Relaxed structures from a DFT study of the etch step (*Si)SiCl3 + HCl(g) → *SiH + SiCl4(g) (HCl breaking the last Si-Si back bond; once the site has reacted with 2 HCl) on Si(111), with one Cl on each top Si atom

They can include metastable forms and reference structures, such as a clean host or a free molecule. Learned potentials proposed many of the starting structures, and made any amorphous part.

A slab (Cl12H12Si54), relaxed in r2SCAN+rVV10 with the first 27 atoms held:
78
Lattice="11.531 0 0 -5.7655 9.9861 0 0 0 27.5" pbc="T T F"
H 1.921 1.11 6
H 5.765 1.11 6
H 9.609 1.11 6
H 0 4.439 6
H 3.843 4.439 6
H 7.687 4.439 6
H -1.922 7.767 6
H 1.921 7.767 6
H 5.765 7.767 6
Si 1.922 1.11 7.495
Si 5.765 1.11 7.495
Si 9.609 1.11 7.495
Si 0 4.438 7.495
Si 3.844 4.438 7.495
Si 7.687 4.438 7.495
Si -1.922 7.767 7.495
Si 1.922 7.767 7.495
Si 5.766 7.767 7.495
Si 0 0 8.28
Si 3.844 0 8.28
Si 7.687 0 8.28
Si -1.922 3.329 8.28
Si 1.922 3.329 8.28
Si 5.766 3.329 8.28
Si -3.844 6.657 8.28
Si 0 6.657 8.28
Si 3.844 6.657 8.28
Si 7.699 0.009 10.631
Si 5.76 3.35 10.634
Si 9.592 3.341 10.616
Si -3.847 6.684 10.603
Si -1.894 9.956 10.574
Si 5.743 9.985 10.622
Si 1.93 3.319 10.654
Si 0.065 6.601 10.679
Si 3.817 6.642 10.667
Si 3.855 2.159 11.346
Si -3.829 8.914 11.345
Si -0.023 2.224 11.382
Si 7.677 2.236 11.419
Si -1.938 5.567 11.369
Si 5.776 5.589 11.417
Si 0.019 8.849 11.355
Si 3.834 8.864 11.453
Si 1.98 5.478 11.661
Si 3.825 2.193 13.672
Si -0.076 2.261 13.72
Si -2.049 5.618 13.698
Si -0.035 8.913 13.678
Si -3.812 9.023 13.668
Si 7.647 2.281 13.778
Si 5.798 5.755 13.765
Si 3.801 8.896 13.827
H 3.796 3.659 13.851
H 4.481 5.24 14.209
Si 1.828 5.537 14.214
Si 5.748 1.12 14.492
Si 9.55 1.139 14.549
Si 1.872 1.232 14.49
Si -0.23 4.453 14.542
Si -1.957 7.832 14.473
Si 5.859 7.975 14.517
Si 7.588 4.505 14.559
Si 1.817 7.846 14.608
Si 3.004 5.012 16.371
Cl 5.857 0.927 16.542
Cl 1.788 1.371 16.544
Cl 4.268 3.429 16.515
Cl -0.779 4.213 16.513
Cl -1.888 7.771 16.526
Cl 6.388 8.38 16.479
Cl 9.537 1.018 16.607
Cl 7.49 4.581 16.614
Cl 1.501 8.046 16.642
Cl 4.248 6.53 16.881
Cl 1.845 4.799 18.047
H -0.025 6.399 18.747
Cl -0.748 6.853 19.706

A slab (Cl12H12Si54), relaxed in r2SCAN+rVV10 with the first 27 atoms held:
78
Lattice="11.531 0 0 -5.7655 9.9861 0 0 0 27.5" pbc="T T F"
H 1.921 1.11 6
H 5.765 1.11 6
H 9.609 1.11 6
H 0 4.439 6
H 3.843 4.439 6
H 7.687 4.439 6
H -1.922 7.767 6
H 1.921 7.767 6
H 5.765 7.767 6
Si 1.922 1.11 7.495
Si 5.765 1.11 7.495
Si 9.609 1.11 7.495
Si 0 4.438 7.495
Si 3.844 4.438 7.495
Si 7.687 4.438 7.495
Si -1.922 7.767 7.495
Si 1.922 7.767 7.495
Si 5.766 7.767 7.495
Si 0 0 8.28
Si 3.844 0 8.28
Si 7.687 0 8.28
Si -1.922 3.329 8.28
Si 1.922 3.329 8.28
Si 5.766 3.329 8.28
Si -3.844 6.657 8.28
Si 0 6.657 8.28
Si 3.844 6.657 8.28
Si 7.701 0.009 10.631
Si 5.76 3.347 10.635
Si 9.592 3.339 10.615
Si -3.846 6.682 10.603
Si -1.892 9.957 10.574
Si 5.746 9.981 10.62
Si 1.931 3.322 10.654
Si 0.065 6.601 10.68
Si 3.816 6.639 10.667
Si 3.855 2.16 11.35
Si -3.824 8.912 11.345
Si -0.022 2.218 11.374
Si 7.678 2.235 11.42
Si -1.937 5.566 11.37
Si 5.776 5.588 11.416
Si 0.019 8.851 11.356
Si 3.836 8.86 11.449
Si 1.977 5.479 11.663
Si 3.824 2.196 13.676
Si -0.077 2.255 13.707
Si -2.053 5.617 13.7
Si -0.034 8.919 13.677
Si -3.81 9.021 13.669
Si 7.649 2.279 13.781
Si 5.798 5.753 13.763
Si 3.806 8.893 13.819
H 3.799 3.661 13.86
H 4.481 5.243 14.21
Si 1.826 5.544 14.222
Si 5.746 1.125 14.495
Si 9.553 1.132 14.544
Si 1.87 1.231 14.488
Si -0.23 4.446 14.527
Si -1.951 7.831 14.469
Si 5.862 7.971 14.517
Si 7.586 4.502 14.562
Si 1.819 7.857 14.608
Si 2.971 5.033 16.383
Cl 5.846 0.953 16.547
Cl 1.766 1.363 16.541
Cl -0.8 4.116 16.486
Cl -1.869 7.773 16.529
Cl 6.407 8.361 16.479
Cl 9.537 0.979 16.601
Cl 4.211 3.434 16.552
Cl 7.477 4.586 16.618
Cl 1.519 8.093 16.634
Cl 4.245 6.538 16.863
Cl 1.759 4.91 18.013
H -1.333 5.763 18.41
Cl -1.512 5.91 19.673

A slab (Cl8H12Si53), relaxed in r2SCAN+rVV10 with the first 27 atoms held:
73
Lattice="11.531 0 0 -5.7655 9.9861 0 0 0 27.5" pbc="T T F"
H 1.922 1.11 6
H 5.765 1.11 6
H 9.609 1.11 6
H 0 4.438 6
H 3.843 4.438 6
H 7.687 4.438 6
H -1.922 7.767 6
H 1.922 7.767 6
H 5.765 7.767 6
Si 1.922 1.11 7.495
Si 5.766 1.11 7.495
Si 9.609 1.11 7.495
Si 0 4.438 7.495
Si 3.844 4.438 7.495
Si 7.687 4.438 7.495
Si -1.922 7.767 7.495
Si 1.922 7.767 7.495
Si 5.766 7.767 7.495
Si 0 0 8.28
Si 3.844 0 8.28
Si 7.687 0 8.28
Si -1.922 3.329 8.28
Si 1.922 3.329 8.28
Si 5.766 3.329 8.28
Si -3.844 6.658 8.28
Si 0 6.658 8.28
Si 3.844 6.658 8.28
Si 0 0.001 10.628
Si 3.845 0.001 10.626
Si 7.688 0 10.628
Si -1.922 3.328 10.628
Si 1.922 3.328 10.631
Si 5.767 3.329 10.631
Si -3.845 6.658 10.626
Si 0.001 6.656 10.626
Si 3.843 6.659 10.631
Si 0 2.219 11.415
Si 3.846 2.219 11.415
Si 7.689 2.218 11.415
Si -1.922 5.547 11.413
Si 1.922 5.547 11.415
Si 5.766 5.549 11.415
Si -3.842 8.878 11.413
Si 0.002 8.875 11.413
Si 3.845 8.877 11.415
Si 3.851 2.096 13.761
Si 0 2.221 13.77
Si 7.687 2.218 13.77
Si -1.929 5.548 13.769
Si 1.813 5.604 13.761
Si 5.87 5.614 13.761
Si -3.839 8.883 13.769
Si 0.004 8.87 13.769
Si 3.846 8.876 13.77
H 3.866 3.428 14.387
H 2.958 4.921 14.386
H 4.705 4.966 14.385
Si 1.91 1.09 14.544
Si 5.785 1.076 14.542
Si 9.611 1.109 14.537
Si -0.036 4.439 14.541
Si 7.711 4.435 14.543
Si -1.921 7.766 14.542
Si 1.913 7.787 14.543
Si 5.786 7.799 14.542
Cl 1.93 1.124 16.606
Cl 5.764 1.113 16.604
Cl 9.611 1.109 16.599
Cl 0.01 4.438 16.604
Cl 7.673 4.436 16.605
Cl -1.92 7.766 16.603
Cl 1.933 7.753 16.605
Cl 5.764 7.758 16.604

A slab (Cl8H12Si53), relaxed in r2SCAN+rVV10 with the first 27 atoms held:
73
Lattice="11.531 0 0 -5.7655 9.9861 0 0 0 27.5" pbc="T T F"
H 1.922 1.11 6
H 5.765 1.11 6
H 9.609 1.11 6
H 0 4.438 6
H 3.843 4.438 6
H 7.687 4.438 6
H -1.922 7.767 6
H 1.922 7.767 6
H 5.765 7.767 6
Si 1.922 1.11 7.495
Si 5.766 1.11 7.495
Si 9.609 1.11 7.495
Si 0 4.438 7.495
Si 3.844 4.438 7.495
Si 7.687 4.438 7.495
Si -1.922 7.767 7.495
Si 1.922 7.767 7.495
Si 5.766 7.767 7.495
Si 0 0 8.28
Si 3.844 0 8.28
Si 7.687 0 8.28
Si -1.922 3.329 8.28
Si 1.922 3.329 8.28
Si 5.766 3.329 8.28
Si -3.844 6.658 8.28
Si 0 6.658 8.28
Si 3.844 6.658 8.28
Si 0 0.002 10.628
Si 3.847 0 10.625
Si 7.688 0 10.628
Si -1.923 3.329 10.628
Si 1.922 3.325 10.631
Si 5.768 3.331 10.631
Si -3.846 6.66 10.626
Si 0.001 6.654 10.627
Si 3.841 6.659 10.631
Si -0.001 2.22 11.415
Si 3.848 2.217 11.413
Si 7.688 2.218 11.415
Si -1.926 5.548 11.413
Si 1.922 5.543 11.418
Si 5.764 5.552 11.415
Si -3.841 8.881 11.413
Si 0.004 8.872 11.414
Si 3.845 8.878 11.415
Si 3.867 2.101 13.758
Si -0.004 2.227 13.77
Si 7.683 2.216 13.77
Si -1.953 5.55 13.768
Si 1.804 5.591 13.765
Si 5.859 5.632 13.761
Si -3.829 8.905 13.768
Si 0.013 8.855 13.769
Si 3.848 8.878 13.77
H 3.936 3.438 14.368
H 2.919 4.868 14.402
H 4.667 5.032 14.383
Si 1.916 1.115 14.545
Si 5.79 1.061 14.539
Si 9.609 1.111 14.537
Si -0.06 4.445 14.539
Si 7.688 4.434 14.546
Si -1.922 7.769 14.541
Si 1.924 7.774 14.546
Si 5.798 7.819 14.539
Cl 1.935 1.141 16.607
Cl 5.765 1.107 16.601
Cl 9.611 1.109 16.599
Cl -0.007 4.442 16.602
Cl 7.66 4.434 16.608
Cl 1.941 7.746 16.609
Cl -1.921 7.768 16.603
Cl 5.771 7.77 16.602

A slab (Cl12H12Si54), relaxed in r2SCAN+rVV10 with the first 27 atoms held:
78
Lattice="11.531 0 0 -5.7655 9.9861 0 0 0 27.5" pbc="T T F"
H 1.921 1.11 6
H 5.765 1.11 6
H 9.609 1.11 6
H 0 4.439 6
H 3.843 4.439 6
H 7.687 4.439 6
H -1.922 7.767 6
H 1.921 7.767 6
H 5.765 7.767 6
Si 1.922 1.11 7.495
Si 5.765 1.11 7.495
Si 9.609 1.11 7.495
Si 0 4.438 7.495
Si 3.844 4.438 7.495
Si 7.687 4.438 7.495
Si -1.922 7.767 7.495
Si 1.922 7.767 7.495
Si 5.766 7.767 7.495
Si 0 0 8.28
Si 3.844 0 8.28
Si 7.687 0 8.28
Si -1.922 3.329 8.28
Si 1.922 3.329 8.28
Si 5.766 3.329 8.28
Si -3.844 6.657 8.28
Si 0 6.657 8.28
Si 3.844 6.657 8.28
Si 7.7 0.009 10.631
Si 5.759 3.349 10.634
Si 9.592 3.34 10.616
Si -3.847 6.684 10.603
Si -1.894 9.956 10.574
Si 5.743 9.985 10.622
Si 1.93 3.32 10.654
Si 0.064 6.601 10.679
Si 3.817 6.642 10.667
Si 3.855 2.159 11.347
Si -3.828 8.914 11.345
Si -0.023 2.224 11.381
Si 7.677 2.235 11.419
Si -1.938 5.567 11.369
Si 5.775 5.589 11.416
Si 0.019 8.85 11.355
Si 3.835 8.864 11.452
Si 1.98 5.479 11.661
Si 3.825 2.193 13.673
Si -0.077 2.26 13.719
Si -2.05 5.618 13.698
Si -0.035 8.913 13.678
Si -3.812 9.022 13.668
Si 7.647 2.28 13.777
Si 5.797 5.754 13.765
Si 3.803 8.896 13.826
H 3.796 3.658 13.854
H 4.481 5.239 14.209
Si 1.826 5.538 14.215
Si 5.748 1.12 14.493
Si 9.55 1.138 14.548
Si 1.871 1.231 14.49
Si -0.231 4.453 14.542
Si -1.956 7.831 14.474
Si 5.86 7.973 14.517
Si 7.588 4.503 14.558
Si 1.818 7.847 14.607
Si 3.001 5.014 16.372
Cl 5.855 0.929 16.543
Cl 1.783 1.369 16.544
Cl 4.26 3.427 16.52
Cl -0.782 4.211 16.512
Cl -1.883 7.77 16.526
Cl 6.392 8.374 16.48
Cl 9.538 1.017 16.607
Cl 7.485 4.578 16.613
Cl 1.508 8.055 16.64
Cl 4.249 6.529 16.881
Cl 1.837 4.809 18.046
H 0.038 6.493 18.76
Cl -0.63 7.036 19.713

A slab (Cl12H12Si54), relaxed in r2SCAN+rVV10 with the first 27 atoms held:
78
Lattice="11.531 0 0 -5.7655 9.9861 0 0 0 27.5" pbc="T T F"
H 1.921 1.11 6
H 5.765 1.11 6
H 9.609 1.11 6
H 0 4.439 6
H 3.843 4.439 6
H 7.687 4.439 6
H -1.922 7.767 6
H 1.921 7.767 6
H 5.765 7.767 6
Si 1.922 1.11 7.495
Si 5.765 1.11 7.495
Si 9.609 1.11 7.495
Si 0 4.438 7.495
Si 3.844 4.438 7.495
Si 7.687 4.438 7.495
Si -1.922 7.767 7.495
Si 1.922 7.767 7.495
Si 5.766 7.767 7.495
Si 0 0 8.28
Si 3.844 0 8.28
Si 7.687 0 8.28
Si -1.922 3.329 8.28
Si 1.922 3.329 8.28
Si 5.766 3.329 8.28
Si -3.844 6.657 8.28
Si 0 6.657 8.28
Si 3.844 6.657 8.28
Si -0.004 0.017 10.62
Si 7.67 0.011 10.615
Si 5.747 3.325 10.635
Si 9.61 3.314 10.631
Si -3.806 6.646 10.575
Si -1.944 9.976 10.603
Si 1.923 3.362 10.666
Si 0.079 6.632 10.68
Si 3.853 6.654 10.654
Si -3.863 8.841 11.348
Si 0.011 2.23 11.445
Si 3.814 2.191 11.413
Si 7.671 2.221 11.419
Si -1.892 5.546 11.356
Si 5.82 5.568 11.353
Si -0.022 8.883 11.372
Si 3.832 8.897 11.375
Si 2.007 5.535 11.661
Si -1.977 5.559 13.678
Si 5.775 5.58 13.681
Si -3.946 8.77 13.673
Si 3.772 8.927 13.709
Si -0.124 8.959 13.702
Si 3.683 2.09 13.759
Si -0.03 2.238 13.813
Si 7.622 2.226 13.778
H 4.496 4.867 13.873
H 3.462 3.486 14.207
Si 1.865 5.645 14.217
Si 1.799 0.92 14.514
Si 9.563 1.148 14.547
Si 7.662 4.449 14.499
Si -1.983 7.76 14.482
Si 5.634 7.757 14.49
Si 1.799 7.972 14.542
Si 5.663 1.173 14.557
Si -0.132 4.476 14.595
Si 2.877 4.903 16.371
Cl 1.747 0.253 16.478
Cl -1.864 7.714 16.536
Cl 5.464 7.8 16.543
Cl 1.782 8.603 16.5
Cl 5.55 1.248 16.612
Cl 9.691 1.236 16.602
Cl 7.843 4.449 16.552
Cl -0.508 4.578 16.618
Cl 4.88 4.67 16.583
Cl 2.241 3.032 16.84
Cl 2.319 5.972 18.027
H 0.904 3.895 19.248
Cl 0.04 3.204 19.898
